Relaxed structures from a DFT study of a C vacancy near the interface of SiO2 on the polar faces of 4H-SiC

They can include metastable forms and reference structures, such as a clean host or a free molecule. Learned potentials proposed many of the starting structures, and made any amorphous part.

A periodic cell (C90H8O63Si120, charge -1, net moment 1 μB), relaxed in r2SCAN:
281
Lattice="11.0972 0 0 -0.4268 11.089 0 -0.8096 0.6209 25.9901" pbc="T T T"
C 4.055 4.645 0.493
C 4.927 1.643 0.638
C 3.165 7.635 0.616
C 7.955 1.051 0.725
C 1.88 2.392 0.748
C 0.967 5.311 0.718
C 6.153 6.873 0.689
C 8.271 9.036 0.694
C 2.312 10.57 0.747
C 10.846 0.12 0.754
C 10.008 3.061 0.775
C 7.028 3.9 0.766
C 9.179 6.077 0.802
C 0.178 8.299 0.791
C 5.298 9.825 0.772
Si 3.62 2.908 1.226
Si 2.749 5.863 1.163
Si 6.591 2.185 1.34
Si 5.733 5.14 1.286
Si 7.849 7.331 1.345
Si 4.872 8.095 1.325
Si 1.89 8.828 1.334
Si 7.028 10.331 1.263
Si 1.454 0.671 1.371
Si 0.6 3.589 1.375
Si 8.732 4.328 1.381
Si -0.23 6.595 1.426
Si 9.978 9.508 1.371
Si 4.029 11.052 1.354
Si 9.628 1.374 1.486
C 2.746 5.854 3.114
C 1.464 0.679 3.248
C 6.59 2.163 3.224
C 3.615 2.91 3.15
C 0.614 3.62 3.25
C 5.724 5.123 3.184
C 7.87 7.33 3.225
C 4.873 8.083 3.206
C 1.9 8.816 3.22
C 9.995 9.531 3.249
C 7.029 10.322 3.18
C 4.03 11.047 3.229
C 9.598 1.398 3.318
C 8.731 4.368 3.251
C -0.227 6.583 3.277
Si 3.18 1.19 3.849
Si 5.306 3.399 3.836
Si 2.335 4.138 3.814
Si 7.433 5.606 3.85
Si 4.444 6.353 3.819
Si 1.492 7.082 3.845
Si 6.586 8.582 3.833
Si 6.167 0.44 3.854
Si 0.206 1.906 3.913
Si 8.296 2.644 3.881
Si 10.441 4.855 3.885
Si 9.577 7.814 3.885
Si 3.602 9.317 3.859
Si 0.614 10.037 3.874
Si 8.721 10.761 3.893
C 6.167 0.431 5.741
C 3.18 1.186 5.745
C 5.31 3.395 5.732
C 2.338 4.14 5.72
C 7.438 5.608 5.738
C 4.449 6.357 5.721
C 1.489 7.083 5.736
C 6.584 8.579 5.73
C 3.603 9.316 5.748
C 0.197 1.909 5.782
C 8.297 2.646 5.756
C 10.44 4.861 5.761
C 9.579 7.818 5.764
C 0.617 10.04 5.764
C 8.719 10.767 5.771
Si 1.478 0.681 6.399
Si 9.577 1.408 6.384
Si 6.587 2.153 6.369
Si 3.607 2.908 6.378
Si 0.638 3.64 6.38
Si 8.726 4.374 6.371
Si 5.725 5.126 6.362
Si 2.758 5.856 6.382
Si -0.22 6.59 6.372
Si 7.858 7.34 6.366
Si 4.878 8.082 6.375
Si 1.903 8.807 6.386
Si 10.006 9.544 6.399
Si 7.009 10.293 6.397
Si 4.033 11.04 6.384
C 6.589 2.149 8.241
C 8.732 4.374 8.243
C 5.723 5.132 8.242
C -0.216 6.594 8.244
C 7.854 7.349 8.238
C 1.477 0.683 8.278
C 9.577 1.406 8.251
C 3.608 2.905 8.264
C 0.644 3.64 8.254
C 2.756 5.855 8.277
C 4.878 8.084 8.267
C 1.902 8.804 8.267
C 10.005 9.548 8.278
C 7.006 10.298 8.285
C 4.03 11.041 8.27
Si 6.992 3.88 8.839
Si 9.158 6.132 8.833
Si 7.874 0.936 8.916
Si 4.887 1.681 8.915
Si 1.914 2.409 8.927
Si 10.04 3.12 8.854
Si 4.031 4.621 8.924
Si 1.051 5.358 8.917
Si 6.153 6.854 8.904
Si 3.183 7.579 8.928
Si 0.194 8.315 8.907
Si 8.288 9.064 8.91
Si 5.294 9.809 8.935
Si 2.328 10.53 8.908
Si -0.664 11.279 8.911
C 10.056 3.107 10.711
C 6.992 3.883 10.687
C 9.155 6.14 10.678
C 7.882 0.944 10.824
C 4.903 1.708 10.8
C 1.919 2.405 10.828
C 4.037 4.62 10.824
C 1.05 5.348 10.824
C 6.146 6.864 10.801
C 3.183 7.574 10.832
C 0.185 8.305 10.792
C 8.28 9.066 10.8
C 5.285 9.821 10.843
C 2.319 10.518 10.774
C -0.668 11.282 10.796
Si 8.739 4.373 11.11
Si 1.488 0.659 11.416
Si 6.614 2.195 11.441
Si 5.763 5.12 11.406
Si -0.261 6.57 11.408
Si 7.866 7.321 11.403
Si 1.892 8.802 11.442
Si 10.001 9.553 11.403
Si 6.997 10.304 11.448
Si 9.598 1.434 11.46
Si 3.621 2.894 11.517
Si 0.62 3.617 11.462
Si 2.767 5.843 11.471
Si 4.87 8.105 11.508
Si 3.998 11.105 11.486
C 8.759 4.356 12.832
C 1.552 0.593 13.255
C 5.813 5.113 13.29
C -0.299 6.522 13.308
C 7.876 7.292 13.3
C 1.825 8.727 13.309
C 9.98 9.557 13.271
C 6.971 10.314 13.332
C 9.63 1.452 13.441
C 6.676 2.237 13.373
C 3.648 2.822 13.447
C 0.597 3.598 13.408
C 2.789 5.812 13.375
C 4.86 8.119 13.461
Si 7.642 5.449 13.809
Si 6.132 0.535 13.947
Si 3.46 0.726 13.903
Si 8.398 2.893 13.885
Si 10.219 4.783 13.858
Si 1.411 7.016 13.914
Si 9.579 7.814 13.855
Si 0.601 10.008 13.882
Si 8.707 10.795 13.936
Si 0.322 1.828 13.991
Si 5.354 3.418 13.952
Si 2.307 4.098 14.039
Si 4.532 6.324 13.957
Si 6.616 8.562 13.984
Si 3.405 9.274 14.216
C 8.743 4.412 15.156
H 1.251 7.039 15.366
O 9.525 7.951 15.49
O 0.682 10.182 15.531
O 6.109 0.432 15.577
O 3.074 0.937 15.557
O 5.532 3.612 15.594
O 4.748 6.134 15.594
O 6.973 8.584 15.616
O 8.723 10.532 15.571
O 0.532 1.637 15.656
O 2.041 4.384 15.664
O 3.184 8.697 15.763
Si 8.477 9.02 16.132
Si 1.645 0.503 16.18
H 8.727 4.446 16.242
Si 5.175 4.875 16.535
Si 6.212 0.715 17.145
H 10.454 1.706 17.088
Si 2.391 4.989 17.126
O 2.365 6.598 17.245
Si 2.993 8.093 17.237
O 7.461 1.724 17.34
O 3.893 4.481 17.449
O 4.894 1.458 17.747
O 6.268 5.247 17.669
O 8.75 8.967 17.704
O 1.318 11.444 17.797
O 10.048 1.514 17.947
O 4.472 8.085 17.896
O 5.993 10.353 17.862
O 2.006 8.973 18.181
O 1.479 4.381 18.321
Si 8.633 2.126 18.371
O 8.736 3.753 18.495
O 8.967 6.475 18.697
Si 5.546 9.006 18.656
Si 8.395 7.981 18.927
Si 1.484 10.296 18.949
O 6.782 8.031 19.03
Si 4.588 2.174 19.168
Si 5.896 5.004 19.265
O 3.024 2.519 19.377
O 5.51 3.449 19.458
Si 8.723 5.056 19.46
Si 1.88 3.601 19.689
O 0.053 10.094 19.671
O 8.193 1.441 19.776
H 4.852 5.895 19.76
O 4.889 9.492 20.042
O 7.256 5.203 20.131
O 2.533 10.634 20.169
O 5.037 1.096 20.279
O 0.537 2.9 20.27
O 9.053 8.596 20.261
O 9.837 4.836 20.608
Si 4.079 10.72 20.68
Si 10.084 9.708 20.816
O 2.405 4.622 20.873
Si 8.658 1.164 21.288
Si -0.52 3.575 21.31
O 9.233 10.978 21.35
O 1.048 6.694 21.743
O 9.491 2.48 21.758
O -0.227 9.028 22.063
O 7.33 0.934 22.208
Si 1.638 5.24 22.167
O 4.503 10.656 22.247
O 0.392 4.222 22.51
Si 0.195 7.64 22.744
Si 5.609 11.524 23.069
O 9.962 6.803 23.191
O 2.527 5.51 23.496
O 5.21 1.576 23.829
O 1.144 7.919 24.034
O 8.826 4.472 24.093
O 4.111 3.711 24.219
O 9.766 2.046 24.32
O 5.074 6.003 24.3
O 3.932 8.195 24.261
O 6.672 8.259 24.27
O 2.377 10.125 24.324
O 8.704 10.387 24.328
O 6.157 10.667 24.313
O -0.006 11.249 24.323
O 2.614 1.596 24.359
Si 9.587 5.888 24.463
Si 3.674 5.186 24.598
Si 4.069 2.215 24.747
Si 5.316 7.525 24.813
Si 2.436 8.57 24.758
Si 7.313 9.681 24.834
Si 1.493 11.33 24.896
Si 9.628 11.637 24.883
Si 8.793 3.135 25.04
O 7.439 2.154 25.315
O -0.097 5.677 25.276
O 8.545 6.778 25.342
H 0.989 3.024 25.642
H 6.25 4.508 25.661
H -0.652 8.874 25.686
H 4.456 10.457 25.67

A periodic cell (C90H8O63Si120), relaxed in r2SCAN:
281
Lattice="11.0972 0 0 -0.4268 11.089 0 -0.8096 0.6209 25.9901" pbc="T T T"
C 4.061 4.647 0.503
C 3.171 7.639 0.619
C 7.965 1.055 0.734
C 4.933 1.648 0.651
C 0.976 5.315 0.726
C 6.159 6.876 0.695
C 8.278 9.042 0.695
C 10.854 0.126 0.761
C 1.888 2.396 0.761
C 10.017 3.066 0.783
C 7.037 3.905 0.773
C 9.189 6.083 0.81
C 0.187 8.303 0.8
C 5.307 9.831 0.782
C 2.32 10.575 0.758
Si 3.628 2.912 1.237
Si 2.757 5.868 1.169
Si 6.6 2.19 1.345
Si 5.74 5.143 1.289
Si 7.857 7.335 1.346
Si 4.88 8.099 1.328
Si 1.899 8.832 1.341
Si 7.037 10.335 1.269
Si 1.462 0.675 1.38
Si 0.609 3.593 1.384
Si 8.742 4.333 1.386
Si -0.22 6.6 1.435
Si 9.987 9.514 1.374
Si 4.036 11.056 1.363
Si 9.638 1.38 1.493
C 2.756 5.86 3.126
C 6.602 2.167 3.233
C 3.625 2.914 3.165
C 5.734 5.127 3.191
C 7.882 7.334 3.231
C 4.883 8.087 3.214
C 1.912 8.82 3.232
C 7.042 10.327 3.19
C 4.041 11.051 3.242
C 1.475 0.682 3.261
C 9.611 1.403 3.329
C 0.625 3.624 3.263
C 8.743 4.373 3.26
C -0.213 6.588 3.29
C 10.008 9.535 3.258
Si 5.317 3.403 3.841
Si 2.347 4.143 3.823
Si 4.454 6.356 3.823
Si 6.598 8.585 3.834
Si 6.178 0.444 3.859
Si 3.191 1.193 3.859
Si 0.22 1.909 3.925
Si 8.308 2.648 3.887
Si 10.454 4.86 3.893
Si 7.444 5.609 3.853
Si 1.505 7.09 3.857
Si 9.589 7.819 3.889
Si 3.613 9.322 3.867
Si 0.628 10.041 3.884
Si 8.735 10.766 3.897
C 5.322 3.398 5.743
C 2.351 4.146 5.736
C 7.449 5.611 5.746
C 4.461 6.359 5.729
C 6.598 8.581 5.735
C 6.181 0.434 5.753
C 3.195 1.189 5.764
C 0.217 1.91 5.803
C 8.312 2.648 5.767
C 10.455 4.867 5.774
C 1.505 7.095 5.759
C 9.593 7.823 5.774
C 3.617 9.321 5.764
C 0.635 10.046 5.783
C 8.738 10.77 5.778
Si 1.499 0.681 6.422
Si 9.593 1.41 6.39
Si 6.6 2.157 6.373
Si 3.619 2.913 6.386
Si 0.651 3.644 6.39
Si 8.739 4.378 6.373
Si 5.735 5.129 6.365
Si 2.772 5.862 6.393
Si -0.205 6.597 6.38
Si 7.871 7.342 6.366
Si 4.892 8.081 6.374
Si 1.922 8.821 6.409
Si 10.024 9.548 6.404
Si 7.028 10.294 6.392
Si 4.048 11.043 6.395
C 8.745 4.379 8.25
C 7.867 7.348 8.243
C 1.506 0.681 8.323
C 9.596 1.407 8.263
C 6.601 2.153 8.251
C 3.618 2.908 8.281
C 0.657 3.644 8.271
C 5.73 5.133 8.252
C 2.769 5.86 8.298
C -0.199 6.604 8.259
C 4.892 8.08 8.269
C 1.928 8.826 8.312
C 10.029 9.553 8.289
C 7.033 10.297 8.28
C 4.056 11.044 8.293
Si 7.005 3.887 8.834
Si 9.172 6.136 8.833
Si 7.888 0.937 8.91
Si 4.899 1.687 8.921
Si 1.924 2.416 8.945
Si 10.05 3.125 8.858
Si 4.039 4.62 8.937
Si 1.061 5.364 8.925
Si 6.166 6.853 8.903
Si 3.199 7.584 8.941
Si 0.217 8.324 8.922
Si 8.314 9.061 8.9
Si 5.329 9.799 8.915
Si -0.644 11.282 8.926
Si 2.376 10.548 8.977
C 10.056 3.112 10.72
C 6.999 3.897 10.681
C 9.168 6.145 10.683
C 7.887 0.941 10.819
C 4.916 1.721 10.816
C 1.052 5.356 10.836
C 6.154 6.855 10.811
C 0.218 8.321 10.815
C 8.322 9.051 10.79
C 5.355 9.786 10.8
C -0.643 11.287 10.819
C 1.918 2.418 10.86
C 4.033 4.609 10.86
C 3.197 7.578 10.857
C 2.418 10.558 10.916
Si 8.741 4.382 11.11
Si 6.625 2.221 11.422
Si 5.764 5.114 11.411
Si -0.255 6.581 11.41
Si 7.877 7.316 11.399
Si 10.025 9.555 11.41
Si 7.053 10.277 11.416
Si 1.505 0.685 11.464
Si 9.593 1.438 11.455
Si 3.61 2.878 11.538
Si 0.606 3.632 11.472
Si 2.761 5.846 11.482
Si 4.889 8.1 11.497
Si 1.921 8.817 11.479
Si 4.225 11.1 11.531
C 8.722 4.359 12.833
C 1.412 0.667 13.312
C 6.622 2.232 13.342
C 5.778 5.098 13.299
C -0.325 6.529 13.311
C 7.86 7.282 13.299
C 9.977 9.558 13.28
C 7.02 10.271 13.299
C 9.544 1.462 13.432
C 0.542 3.624 13.423
C 2.757 5.828 13.393
C 1.808 8.748 13.355
C 4.847 8.128 13.476
C 3.573 2.813 13.569
Si 6.142 0.458 13.739
Si 7.611 5.447 13.815
Si 8.334 2.898 13.881
Si 10.17 4.798 13.865
Si 1.365 7.02 13.938
Si 9.559 7.816 13.858
Si 0.556 10.028 13.923
Si 8.696 10.787 13.936
Si 0.162 1.881 14.01
Si 5.335 3.406 13.995
Si 4.512 6.315 13.963
Si 6.625 8.551 13.983
Si 2.228 4.151 14.079
Si 3.379 9.116 14.25
Si 2.948 1.089 14.309
O 3.448 10.77 14.304
C 8.696 4.414 15.159
O 6.007 0.466 15.396
H 1.212 7.039 15.39
O 9.518 7.953 15.489
O 5.535 3.626 15.623
O 4.719 6.144 15.594
O 6.969 8.58 15.611
O 0.651 10.228 15.566
O 8.706 10.533 15.569
O 0.344 1.686 15.681
O 1.958 4.406 15.695
O 3.2 8.647 15.79
Si 8.471 9.021 16.137
Si 1.55 0.614 16.163
H 8.673 4.446 16.245
Si 5.15 4.9 16.549
Si 6.133 0.675 16.991
H 10.347 1.683 17.079
Si 2.34 4.995 17.16
O 7.392 1.65 17.276
O 2.294 6.601 17.275
Si 2.96 8.074 17.28
O 3.852 4.489 17.429
O 4.803 1.426 17.596
O 6.229 5.314 17.672
O 8.752 8.964 17.701
O 5.875 10.302 17.704
O 1.329 11.512 17.767
O 9.962 1.476 17.944
O 4.431 8.02 17.936
O 1.982 9.022 18.147
Si 8.535 2.083 18.343
O 8.637 3.716 18.44
O 1.452 4.367 18.351
Si 5.521 8.994 18.615
O 8.926 6.442 18.663
Si 8.389 7.959 18.912
Si 1.468 10.345 18.927
Si 4.583 2.145 19.05
O 6.775 8.048 18.993
O 3.038 2.518 19.336
O 5.542 3.399 19.303
Si 5.885 4.976 19.259
Si 8.694 5.014 19.419
O 0.037 10.131 19.639
Si 1.885 3.572 19.707
O 8.113 1.421 19.759
H 4.817 5.805 19.808
O 4.896 9.505 20.003
O 5.075 1.072 20.14
O 7.241 5.169 20.126
O 2.532 10.665 20.13
O 9.076 8.558 20.235
O 0.558 2.843 20.282
O 9.842 4.777 20.526
Si 4.086 10.739 20.629
Si 10.078 9.7 20.788
O 2.406 4.591 20.888
Si 8.623 1.145 21.261
Si -0.526 3.539 21.285
O 9.191 10.952 21.305
O 9.474 2.452 21.723
O 1.053 6.681 21.739
O -0.214 9.025 22.026
O 7.313 0.936 22.203
Si 1.625 5.222 22.172
O 4.482 10.71 22.199
O 0.362 4.215 22.487
Si 0.207 7.645 22.732
Si 5.596 11.525 23.065
O 9.976 6.812 23.194
O 2.507 5.484 23.508
O 5.209 1.566 23.851
O 1.159 7.936 24.017
O 8.835 4.482 24.102
O 4.127 3.712 24.23
O 9.778 2.056 24.319
O 5.062 6.009 24.301
O 3.943 8.21 24.263
O 6.686 8.248 24.28
O 2.39 10.14 24.334
O 8.699 10.403 24.328
O 6.142 10.639 24.288
O -0.003 11.246 24.332
O 2.611 1.61 24.374
Si 9.601 5.897 24.469
Si 3.669 5.184 24.604
Si 4.07 2.219 24.761
Si 5.32 7.527 24.817
Si 2.445 8.582 24.757
Si 7.313 9.682 24.83
Si 1.496 11.338 24.905
Si 9.632 11.645 24.886
Si 8.805 3.141 25.045
O 7.455 2.152 25.323
O -0.083 5.683 25.284
O 8.566 6.79 25.353
H 0.998 3.028 25.656
H 6.258 4.512 25.668
H -0.641 8.875 25.695
H 4.464 10.465 25.679

A periodic cell (C90H8O63Si120), relaxed in r2SCAN:
281
Lattice="11.0972 0 0 -0.4268 11.089 0 -0.8096 0.6209 25.9901" pbc="T T T"
C 4.069 4.644 0.498
C 3.182 7.638 0.621
C 7.974 1.05 0.738
C 4.945 1.645 0.65
C 0.984 5.311 0.728
C 6.17 6.873 0.693
C 8.288 9.039 0.695
C 10.864 0.125 0.758
C 1.899 2.394 0.761
C 10.027 3.061 0.783
C 7.048 3.902 0.772
C 9.198 6.079 0.816
C 0.198 8.301 0.801
C 5.318 9.828 0.782
C 2.331 10.572 0.758
Si 3.639 2.91 1.236
Si 2.767 5.865 1.167
Si 6.611 2.188 1.346
Si 5.751 5.141 1.286
Si 7.867 7.333 1.348
Si 4.891 8.097 1.328
Si 1.911 8.831 1.343
Si 7.049 10.332 1.271
Si 1.473 0.673 1.379
Si 0.619 3.59 1.385
Si 8.753 4.33 1.389
Si -0.209 6.598 1.436
Si 9.998 9.512 1.373
Si 4.048 11.054 1.362
Si 9.649 1.376 1.495
C 2.772 5.86 3.125
C 6.617 2.168 3.234
C 3.641 2.915 3.164
C 5.749 5.127 3.19
C 7.897 7.335 3.232
C 4.899 8.087 3.214
C 1.928 8.821 3.232
C 7.057 10.327 3.191
C 4.056 11.051 3.242
C 1.49 0.683 3.26
C 9.627 1.403 3.33
C 0.64 3.623 3.264
C 8.759 4.373 3.262
C -0.198 6.588 3.29
C 10.023 9.536 3.257
Si 5.333 3.405 3.841
Si 2.363 4.144 3.822
Si 4.471 6.357 3.822
Si 6.614 8.586 3.836
Si 6.195 0.446 3.859
Si 3.208 1.194 3.858
Si 0.236 1.91 3.925
Si 8.324 2.649 3.888
Si 10.47 4.861 3.893
Si 7.46 5.61 3.853
Si 1.521 7.09 3.856
Si 9.605 7.82 3.889
Si 3.63 9.323 3.867
Si 0.644 10.042 3.883
Si 8.751 10.766 3.898
C 5.343 3.403 5.743
C 2.371 4.149 5.734
C 7.47 5.615 5.746
C 4.481 6.364 5.729
C 6.618 8.585 5.737
C 6.201 0.439 5.753
C 3.215 1.193 5.762
C 0.237 1.914 5.802
C 8.333 2.652 5.768
C 10.476 4.871 5.773
C 1.524 7.098 5.757
C 9.614 7.827 5.774
C 3.637 9.325 5.763
C 0.654 10.049 5.781
C 8.757 10.774 5.779
Si 1.52 0.685 6.419
Si 9.614 1.415 6.39
Si 6.622 2.162 6.372
Si 3.641 2.917 6.385
Si 0.673 3.649 6.388
Si 8.761 4.383 6.374
Si 5.757 5.134 6.365
Si 2.793 5.867 6.391
Si -0.185 6.601 6.38
Si 7.892 7.347 6.367
Si 4.913 8.087 6.375
Si 1.942 8.824 6.407
Si 10.044 9.552 6.404
Si 7.048 10.299 6.393
Si 4.069 11.048 6.393
C 7.892 7.356 8.244
C 1.529 0.687 8.318
C 9.621 1.414 8.263
C 6.628 2.162 8.251
C 3.644 2.915 8.28
C 0.683 3.651 8.269
C 8.771 4.387 8.251
C 5.757 5.142 8.251
C 2.794 5.868 8.295
C -0.175 6.611 8.258
C 4.917 8.09 8.272
C 1.951 8.832 8.309
C 10.052 9.56 8.289
C 7.056 10.305 8.283
C 4.081 11.052 8.29
Si 7.032 3.896 8.836
Si 9.198 6.144 8.835
Si 7.915 0.945 8.911
Si 4.928 1.694 8.917
Si 1.95 2.422 8.941
Si 10.076 3.132 8.858
Si 4.066 4.631 8.932
Si 1.087 5.37 8.925
Si 6.191 6.863 8.905
Si 3.224 7.592 8.941
Si 0.24 8.331 8.921
Si 8.337 9.069 8.903
Si 5.352 9.809 8.917
Si -0.619 11.288 8.924
Si 2.399 10.555 8.966
C 10.087 3.121 10.72
C 7.031 3.909 10.684
C 9.197 6.156 10.685
C 7.921 0.952 10.821
C 4.952 1.73 10.812
C 4.067 4.626 10.847
C 1.082 5.363 10.836
C 6.183 6.872 10.811
C 0.244 8.33 10.813
C 8.346 9.064 10.794
C 5.377 9.804 10.811
C -0.614 11.294 10.818
C 1.95 2.423 10.853
C 3.224 7.591 10.855
C 2.441 10.567 10.902
Si 8.775 4.392 11.113
Si 6.662 2.231 11.423
Si 5.795 5.131 11.411
Si -0.223 6.59 11.414
Si 7.906 7.327 11.402
Si 10.051 9.564 11.411
Si 7.079 10.293 11.422
Si 1.531 0.69 11.454
Si 9.629 1.448 11.458
Si 3.648 2.9 11.52
Si 0.64 3.636 11.471
Si 2.794 5.857 11.479
Si 4.914 8.115 11.506
Si 1.947 8.828 11.476
Si 4.23 11.115 11.516
C 8.764 4.369 12.837
C 1.489 0.651 13.311
C 5.816 5.124 13.299
C -0.281 6.542 13.316
C 7.895 7.297 13.301
C 1.842 8.773 13.347
C 10.002 9.568 13.281
C 7.041 10.294 13.309
C 9.604 1.467 13.435
C 6.67 2.246 13.352
C 0.587 3.619 13.422
C 2.798 5.832 13.386
C 3.639 2.811 13.496
C 4.875 8.163 13.474
Si 6.165 0.485 13.736
Si 7.65 5.46 13.817
Si 8.389 2.908 13.886
Si 10.218 4.807 13.868
Si 1.42 7.041 13.932
Si 9.593 7.826 13.864
Si 0.586 10.031 13.923
Si 8.73 10.8 13.943
Si 0.239 1.873 14.019
Si 5.368 3.428 13.978
Si 4.538 6.35 13.963
Si 6.648 8.564 13.984
Si 3.177 0.942 14.107
Si 2.279 4.136 14.063
Si 3.4 9.302 14.249
C 8.741 4.424 15.162
O 5.818 0.444 15.362
H 1.26 7.073 15.379
O 9.546 7.965 15.496
O 5.528 3.643 15.612
O 4.739 6.171 15.593
O 6.995 8.587 15.611
O 0.642 10.213 15.572
O 8.726 10.54 15.576
O 2.875 1.096 15.72
O 0.365 1.65 15.688
O 1.992 4.41 15.673
O 3.194 8.781 15.796
Si 8.493 9.026 16.146
H 8.719 4.457 16.248
Si 1.456 0.544 16.294
Si 5.152 4.916 16.544
Si 6.078 0.67 16.968
H 10.303 1.728 17.049
Si 2.347 5.022 17.135
O 7.369 1.628 17.193
O 2.301 6.632 17.216
Si 2.952 8.114 17.251
O 3.854 4.522 17.43
O 5.872 10.292 17.647
O 4.816 1.416 17.669
O 6.226 5.309 17.678
O 8.76 8.96 17.715
O 9.919 1.496 17.907
O 4.417 8.028 17.915
O 1.155 11.459 17.888
O 1.971 9.013 18.169
Si 8.478 2.072 18.302
O 1.441 4.413 18.325
O 8.566 3.703 18.434
O 8.892 6.429 18.639
Si 5.506 9.007 18.582
Si 8.363 7.945 18.91
O 6.751 8.055 18.97
Si 1.416 10.284 19
Si 4.552 2.158 19.092
O 2.998 2.533 19.3
O 5.506 3.416 19.341
Si 5.854 4.99 19.264
Si 8.651 5.007 19.407
O 8.064 1.386 19.713
Si 1.856 3.596 19.673
O -0.001 10.015 19.704
H 4.789 5.835 19.794
O 4.885 9.557 19.956
O 7.21 5.186 20.132
O 4.982 1.11 20.232
O 0.527 2.86 20.234
O 2.488 10.625 20.189
O 9.017 8.501 20.27
O 9.806 4.772 20.505
Si 4.051 10.734 20.654
Si 10.012 9.643 20.834
O 2.381 4.597 20.868
Si 8.584 1.129 21.222
Si -0.554 3.533 21.252
O 9.133 10.923 21.29
O 9.451 2.431 21.673
O 1.041 6.681 21.751
O -0.287 9.007 22.094
O 7.283 0.931 22.177
Si 1.605 5.211 22.163
O 4.486 10.651 22.213
O 0.337 4.202 22.458
Si 0.192 7.626 22.758
Si 5.588 11.503 23.059
O 9.97 6.777 23.202
O 2.496 5.449 23.499
O 5.198 1.545 23.84
O 1.16 7.92 24.032
O 8.825 4.468 24.106
O 4.149 3.707 24.231
O 9.774 2.047 24.307
O 5.057 6.009 24.292
O 3.946 8.211 24.265
O 6.69 8.245 24.278
O 2.387 10.134 24.331
O 8.71 10.394 24.329
O 6.157 10.642 24.288
O 0.004 11.248 24.331
O 2.613 1.611 24.378
Si 9.595 5.876 24.48
Si 3.67 5.175 24.595
Si 4.077 2.213 24.759
Si 5.324 7.524 24.814
Si 2.448 8.578 24.76
Si 7.322 9.677 24.83
Si 1.502 11.336 24.906
Si 9.638 11.641 24.882
Si 8.805 3.129 25.046
O 7.456 2.144 25.327
O -0.083 5.669 25.288
O 8.567 6.779 25.358
H 1.009 3.027 25.656
H 6.27 4.51 25.667
H -0.628 8.875 25.695
H 4.477 10.463 25.679
